Relaxed surfaces of NiSeO3 (Pnma)

Miller indices refer to the conventional cell with roughly a = 5.9 Å, b = 7.5 Å, c = 4.9 Å. A slab's termination, or an adsorbate's site, needn't be the most stable one. Unless it was free, the lattice is the bulk crystal's, which may come from another functional.

A (001) slab (12 Ni, 36 O and 12 Se atoms), relaxed in r2SCAN+rVV10+U:
60
Lattice="5.8705 0 0 0 7.503 0 0 0 28.047" pbc="T T F"
O 5.501 1.876 7.101
O 1.674 4.3 7.132
O 1.674 6.954 7.132
Se 3.83 1.876 7.525
Se 2.629 5.627 7.57
Ni 0.062 3.794 8.036
Ni 0.063 7.46 8.036
O 4.001 0.51 8.559
O 4 3.242 8.558
O 5.454 5.627 8.766
O 2.558 5.627 9.342
O 1.113 0.583 9.652
O 1.111 3.169 9.653
Se 0.14 1.875 10.264
Ni 2.944 3.762 10.269
Ni 2.945 7.492 10.269
Se 5.772 5.627 10.465
O 4.814 4.303 11.025
O 4.816 6.951 11.025
O 3.379 1.876 11.178
O 0.439 1.876 11.952
O 1.882 4.311 12.09
O 1.882 6.943 12.09
Se 2.842 5.627 12.679
Ni 0.022 3.754 12.813
Ni 0.022 7.501 12.813
Se 3.07 1.876 12.87
O 4.026 0.559 13.48
O 4.026 3.192 13.48
O 5.471 5.627 13.666
O 2.536 5.627 14.381
O 1.091 0.559 14.567
O 1.091 3.192 14.567
Se 0.135 1.876 15.177
Ni 2.958 3.754 15.234
Ni 2.957 7.501 15.234
Se 5.777 5.627 15.368
O 4.818 4.311 15.957
O 4.817 6.943 15.957
O 3.375 1.876 16.095
O 0.444 1.876 16.869
O 1.881 4.303 17.022
O 1.879 6.951 17.022
Se 2.837 5.628 17.582
Se 3.075 1.876 17.783
Ni 0.01 3.763 17.778
Ni 0.009 7.492 17.778
O 4.046 0.582 18.394
O 4.048 3.169 18.395
O 5.493 5.627 18.705
O 2.518 5.627 19.28
O 1.065 0.51 19.489
O 1.066 3.241 19.488
Ni 2.998 3.794 20.011
Ni 2.998 7.461 20.011
Se 0.894 1.876 20.522
Se 5.565 5.627 20.477
O 2.566 1.875 20.946
O 4.609 4.301 20.915
O 4.609 6.954 20.914

A (010) slab (8 Ni, 24 O and 8 Se atoms), relaxed in r2SCAN+rVV10+U:
40
Lattice="4.9336 0 0 0 5.8705 0 0 0 28.986" pbc="T T F"
Se 4.616 2.988 7.006
O 1.347 2.984 7.157
O 3.859 4.355 7.819
O 4.092 1.806 8.187
Ni 2.438 2.895 8.837
Ni 4.893 5.821 8.865
O 1.726 0.973 9.386
O 0.807 4.055 9.55
O 4.044 0.414 10.695
O 3.359 3.362 10.723
Se 2.342 0.099 10.751
Se 0.12 3.054 10.769
O 1.77 1.095 12.049
O 0.675 3.989 12.13
Ni 4.927 0.001 12.618
Ni 2.476 2.951 12.619
O 4.236 1.857 13.175
O 3.155 4.818 13.18
O 1.604 2.527 14.491
Se 4.84 2.833 14.48
O 0.862 5.462 14.495
Se 2.56 5.768 14.507
O 4.245 1.883 15.806
O 3.164 4.792 15.811
Ni 4.925 0.015 16.367
Ni 2.473 2.936 16.368
O 1.792 1.053 16.856
O 0.697 4.03 16.937
Se 2.346 0.119 18.217
Se 0.125 3.034 18.235
O 4.041 0.426 18.263
O 3.357 3.349 18.291
O 1.66 1.12 19.437
O 0.741 3.908 19.6
Ni 2.508 2.886 20.121
Ni 0.029 5.83 20.149
O 3.309 4.742 20.799
O 3.541 1.42 21.167
O 1.12 0.049 21.829
Se 2.785 0.053 21.98

A (001) slab (20 Ni, 60 O and 20 Se atoms), relaxed in r2SCAN+rVV10+U with the first 40 atoms held:
100
Lattice="5.8705 0 0 0 7.503 0 0 0 37.9142" pbc="T T F"
O 2.515 5.627 14.39
O 1.07 0.56 14.568
O 1.07 3.191 14.568
Se 0.11 1.876 15.161
Ni 2.935 0 15.257
Ni 2.935 3.752 15.257
Se 5.76 5.627 15.353
O 4.801 4.312 15.945
O 4.801 6.943 15.945
O 3.355 1.876 16.123
O 0.42 1.876 16.857
O 1.865 4.312 17.035
O 1.865 6.943 17.035
Se 2.825 5.627 17.627
Ni 0 0 17.724
Ni 0 3.752 17.724
Se 3.046 1.876 17.82
O 4.005 0.56 18.412
O 4.005 3.191 18.412
O 5.451 5.627 18.59
O 2.515 5.627 19.324
O 1.07 0.56 19.502
O 1.07 3.191 19.502
Se 0.11 1.876 20.094
Ni 2.935 0 20.19
Ni 2.935 3.752 20.19
Se 5.76 5.627 20.287
O 4.801 4.312 20.879
O 4.801 6.943 20.879
O 3.355 1.876 21.057
O 0.42 1.876 21.791
O 1.865 4.312 21.969
O 1.865 6.943 21.969
Se 2.825 5.627 22.561
Ni 0 0 22.657
Ni 0 3.752 22.657
Se 3.046 1.876 22.754
O 4.005 0.56 23.346
O 4.005 3.191 23.346
O 5.451 5.627 23.524
O 5.472 1.875 7.103
O 1.646 4.3 7.136
O 1.647 6.954 7.136
Se 3.801 1.876 7.529
Se 2.602 5.627 7.574
Ni 0.034 3.793 8.038
Ni 0.035 7.462 8.038
O 3.975 0.511 8.563
O 3.975 3.242 8.562
O 5.428 5.628 8.769
O 2.532 5.627 9.347
O 1.089 0.582 9.656
O 1.089 3.169 9.656
Se 0.117 1.876 10.266
Ni 2.92 3.763 10.275
Ni 2.92 7.492 10.275
Se 5.748 5.627 10.466
O 4.791 4.303 11.027
O 4.791 6.951 11.027
O 3.354 1.876 11.184
O 0.415 1.876 11.955
O 1.857 4.312 12.095
O 1.857 6.943 12.095
Se 2.816 5.627 12.688
Ni 5.868 3.753 12.808
Ni 5.868 7.501 12.808
Se 3.047 1.876 12.877
O 4.002 0.559 13.485
O 4.002 3.193 13.485
O 5.449 5.627 13.655
O 2.514 5.627 24.259
O 1.067 0.558 24.429
O 1.067 3.193 24.429
Se 0.112 1.876 25.037
Ni 2.932 3.753 25.106
Ni 2.932 7.501 25.106
Se 5.752 5.627 25.226
O 4.792 4.311 25.819
O 4.792 6.943 25.819
O 3.351 1.876 25.959
O 0.419 1.876 26.731
O 1.856 4.303 26.887
O 1.856 6.951 26.887
Se 2.813 5.627 27.448
Se 3.052 1.876 27.649
Ni 5.855 3.763 27.639
Ni 5.855 7.491 27.639
O 4.024 0.582 28.258
O 4.025 3.17 28.258
O 5.467 5.627 28.568
O 2.493 5.627 29.145
O 1.039 0.51 29.353
O 1.04 3.241 29.352
Ni 2.97 3.792 29.876
Ni 2.97 7.462 29.876
Se 5.537 5.627 30.34
Se 0.866 1.876 30.385
O 2.537 1.876 30.811
O 4.582 4.3 30.778
O 4.581 6.954 30.778
